Relaxed structures: I4/mmm Sr4P2O(001) on P42/mmc PtS(001)

2 cells of Sr4P2O(001) on 4 of PtS(001), with [110] along [100]; the film is strained by +2.5% and +2.5% in the plane and −1.1% along its normal. The learned potential PET-MAD placed the film on the substrate, for up to three pairs of terminations. DFT then relaxed up to 6 Å on each side of the interface, with the rest of the substrate held and the rest of the film rigid, and the same atoms of each slab alone.

The interface (6 O, 12 P, 32 Pt, 32 S and 24 Sr atoms), relaxed in r2SCAN+rVV10:
106
Lattice="6.9529 0 0 0 6.9529 0 0 0 60.48" pbc="T T F"
S 3.448 1.745 6.998
S 6.925 1.743 6.999
Pt 1.706 0.444 8.307
Pt 5.183 0.443 8.308
Pt 1.706 3.043 8.307
Pt 5.182 3.042 8.307
S 3.443 3.525 9.685
S 6.92 3.524 9.683
S 3.443 6.906 9.682
S 6.92 6.905 9.682
Pt 3.459 1.737 11.218
Pt 6.936 1.737 11.217
Pt 3.46 5.215 11.226
Pt 6.936 5.213 11.226
S 0 0 12.749
S 3.476 0 12.749
S 0 3.476 12.749
S 3.476 3.476 12.749
Pt 1.738 0 14.279
Pt 5.215 0 14.279
Pt 1.738 3.476 14.279
Pt 5.215 3.476 14.279
S 0 0 15.809
S 3.476 0 15.809
S 0 3.476 15.809
S 3.476 3.476 15.809
Pt 0 1.738 17.34
Pt 3.476 1.738 17.34
Pt 0 5.215 17.34
Pt 3.476 5.215 17.34
S 0 0 18.87
S 3.476 0 18.87
S 0 3.476 18.87
S 3.476 3.476 18.87
Pt 1.738 0 20.4
Pt 5.215 0 20.4
Pt 1.738 3.476 20.4
Pt 5.215 3.476 20.4
S 0 0 21.931
S 3.476 0 21.931
S 0 3.476 21.931
S 3.476 3.476 21.931
Pt 0 1.738 23.461
Pt 3.476 1.738 23.461
Pt 0 5.215 23.461
Pt 3.476 5.215 23.461
S 0 0 24.991
S 3.476 0 24.991
S 0 3.476 24.991
S 3.476 3.476 24.991
Pt 5.212 0 26.527
Pt 1.735 3.476 26.526
Pt 5.222 3.476 26.528
Pt 1.746 6.952 26.527
S 0.003 0 28.015
S 3.476 3.476 28.014
S 6.948 3.477 28.084
S 3.471 6.952 28.084
Pt 6.863 1.579 29.521
Pt 3.369 1.897 29.52
Pt 3.369 5.054 29.52
Pt 6.862 5.374 29.522
S 6.758 3.476 31.056
S 3.262 6.952 31.051
Sr 5.984 0.01 32.057
Sr 2.526 3.475 32.07
P 2.401 -0.001 33.062
P 5.874 3.472 33.059
Sr 0.721 1.746 35.07
Sr 4.198 1.727 35.073
Sr 0.72 5.203 35.068
Sr 4.198 5.224 35.072
O 2.472 3.475 35.214
O 5.948 6.951 35.22
P 5.944 3.475 37.121
P 2.467 6.951 37.121
Sr 2.465 3.475 37.765
Sr 5.941 6.951 37.765
Sr 5.94 3.475 40.133
Sr 2.464 6.951 40.133
P 2.463 3.474 40.778
P 5.939 6.951 40.778
O 2.466 0 42.893
Sr 0.727 1.737 42.893
Sr 4.204 1.737 42.892
O 5.942 3.476 42.893
Sr 0.728 5.213 42.892
Sr 4.204 5.213 42.893
P 2.467 3.475 45.009
P 5.944 6.951 45.009
Sr 5.941 3.475 45.653
Sr 2.465 6.951 45.653
Sr 2.464 3.475 48.022
Sr 5.94 6.951 48.022
P 5.939 3.474 48.666
P 2.463 6.951 48.666
Sr 0.729 1.734 50.834
Sr 4.202 1.736 50.835
Sr 0.726 5.213 50.835
Sr 4.205 5.211 50.834
O 2.466 3.475 50.937
O 5.943 6.951 50.937
P 5.944 3.46 52.942
P 2.467 6.936 52.942
Sr 5.938 0.017 53.501
Sr 2.461 3.493 53.501

The strained slab of I4/mmm Sr4P2O(001) alone (6 O, 12 P and 24 Sr atoms), relaxed in r2SCAN+rVV10:
42
Lattice="6.9529 0 0 0 6.9529 0 0 0 34.56" pbc="T T F"
Sr 6.023 0.199 6.718
Sr 2.382 3.261 6.718
P 2.444 0.089 7.253
P 5.999 3.375 7.255
O 2.476 3.467 9.248
Sr 4.242 5.18 9.248
O 5.953 6.949 9.246
Sr 0.765 5.234 9.3
Sr 4.194 1.712 9.392
Sr 0.719 1.751 9.45
P 5.944 3.471 11.507
P 2.467 6.948 11.507
Sr 2.465 3.471 12.151
Sr 5.941 6.948 12.151
Sr 5.94 3.471 14.52
Sr 2.464 6.947 14.52
P 2.463 3.471 15.164
P 5.939 6.947 15.164
Sr 0.727 1.733 17.279
Sr 4.204 1.733 17.279
O 5.942 3.473 17.279
Sr 0.728 5.21 17.279
Sr 4.204 5.21 17.279
O 2.466 6.949 17.279
P 2.467 3.471 19.395
P 5.944 6.948 19.395
Sr 5.941 3.471 20.039
Sr 2.465 6.948 20.039
Sr 2.464 3.471 22.408
Sr 5.94 6.947 22.408
P 5.939 3.471 23.052
P 2.463 6.947 23.052
Sr 0.729 1.731 25.221
Sr 4.202 1.733 25.221
Sr 0.726 5.209 25.221
Sr 4.205 5.207 25.221
O 2.466 3.471 25.323
O 5.943 6.947 25.323
P 5.944 3.456 27.328
P 2.467 6.933 27.328
Sr 5.938 0.013 27.887
Sr 2.461 3.49 27.887
